Relaxed structures: P63/mmc InSe(0001) on P3121 Te(10-10)

11 cells of InSe(0001) on 6 of Te(10-10), with [14-50] along [2-42-3]; the film is strained by +2.5% and +0.7% in the plane and −1.0% along its normal. The learned potential PET-MAD placed the film on the substrate, for up to three pairs of terminations. DFT then relaxed up to 6 Å on each side of the interface, with the rest of the substrate held and the rest of the film rigid, and the same atoms of each slab alone.

The strained slab of P63/mmc InSe(0001) alone (66 In and 66 Se atoms), relaxed in r2SCAN+rVV10:
132
Lattice="8.9331 5.9503 0 -8.9331 11.9007 0 0 0 35.84" pbc="T T F"
Se 1.783 3.369 6.913
Se -2.277 3.91 6.913
Se 8.28 6.074 6.913
Se 4.22 6.615 6.913
Se 0.159 7.156 6.913
Se -3.901 7.697 6.913
Se 2.596 10.402 6.913
Se -1.465 10.943 6.913
Se -5.526 11.483 6.913
Se 0.971 14.188 6.913
Se -3.089 14.729 6.913
In -0.396 2.472 8.146
In 6.1 5.176 8.146
In 2.04 5.717 8.146
In -2.021 6.258 8.146
In 4.476 8.963 8.146
In 0.416 9.504 8.146
In -3.645 10.045 8.146
In -7.705 10.586 8.146
In 2.852 12.75 8.146
In -1.209 13.29 8.146
In -5.269 13.832 8.146
In -0.403 2.465 10.945
In 6.094 5.169 10.945
In 2.034 5.71 10.945
In -2.027 6.251 10.945
In 4.47 8.956 10.945
In 0.41 9.497 10.945
In -3.651 10.038 10.945
In -7.711 10.579 10.945
In 2.846 12.743 10.945
In -1.215 13.284 10.945
In -5.275 13.824 10.945
Se 1.777 3.363 12.174
Se -2.284 3.904 12.174
Se 8.274 6.068 12.174
Se 4.213 6.609 12.174
Se 0.153 7.149 12.174
Se -3.908 7.691 12.174
Se 2.589 10.395 12.174
Se -1.471 10.936 12.174
Se -5.532 11.477 12.174
Se 0.965 14.182 12.174
Se -3.096 14.723 12.174
Se -0.41 2.466 15.288
Se 6.086 5.17 15.288
Se 2.026 5.711 15.288
Se -2.035 6.252 15.288
Se 4.462 8.957 15.288
Se 0.402 9.498 15.288
Se -3.659 10.039 15.288
Se -7.719 10.58 15.288
Se 2.838 12.743 15.288
Se -1.222 13.285 15.288
Se -5.283 13.825 15.288
In 1.769 3.364 16.521
In -2.292 3.905 16.521
In 8.266 6.069 16.521
In 4.205 6.61 16.521
In 0.145 7.151 16.521
In -3.916 7.692 16.521
In 2.581 10.396 16.521
In -1.479 10.937 16.521
In -5.54 11.478 16.521
In 0.957 14.183 16.521
In -3.104 14.724 16.521
In 1.77 3.357 19.318
In -2.29 3.898 19.318
In 8.267 6.062 19.318
In 4.207 6.603 19.318
In 0.146 7.144 19.318
In -3.914 7.685 19.318
In 2.582 10.389 19.318
In -1.478 10.931 19.318
In -5.539 11.471 19.318
In 0.958 14.176 19.318
In -3.102 14.717 19.318
Se -0.41 2.46 20.549
Se 6.087 5.165 20.549
Se 2.027 5.706 20.549
Se -2.034 6.247 20.549
Se 4.463 8.952 20.549
Se 0.403 9.493 20.549
Se -3.658 10.034 20.549
Se -7.719 10.575 20.549
Se 2.839 12.738 20.549
Se -1.222 13.279 20.549
Se -5.282 13.82 20.549
Se 1.777 3.358 23.666
Se -2.283 3.899 23.666
Se 8.274 6.063 23.666
Se 4.214 6.604 23.666
Se 0.153 7.145 23.666
Se -3.907 7.686 23.666
Se 2.589 10.39 23.666
Se -1.471 10.931 23.666
Se -5.532 11.472 23.666
Se 0.965 14.177 23.666
Se -3.095 14.718 23.666
In -0.402 2.46 24.896
In 6.095 5.164 24.896
In 2.034 5.705 24.896
In -2.026 6.246 24.896
In 4.471 8.951 24.896
In 0.41 9.492 24.896
In -3.65 10.033 24.896
In -7.711 10.574 24.896
In 2.846 12.737 24.896
In -1.214 13.278 24.896
In -5.275 13.819 24.896
In -0.41 2.467 27.696
In 6.087 5.172 27.696
In 2.026 5.713 27.696
In -2.034 6.254 27.696
In 4.463 8.959 27.696
In 0.402 9.5 27.696
In -3.658 10.041 27.696
In -7.719 10.581 27.696
In 2.839 12.745 27.696
In -1.222 13.286 27.696
In -5.282 13.827 27.696
Se 1.77 3.366 28.927
Se -2.291 3.907 28.927
Se 8.266 6.071 28.927
Se 4.206 6.612 28.927
Se 0.145 7.153 28.927
Se -3.915 7.694 28.927
Se 2.582 10.399 28.927
Se -1.479 10.94 28.927
Se -5.539 11.481 28.927
Se 0.957 14.185 28.927
Se -3.103 14.726 28.927
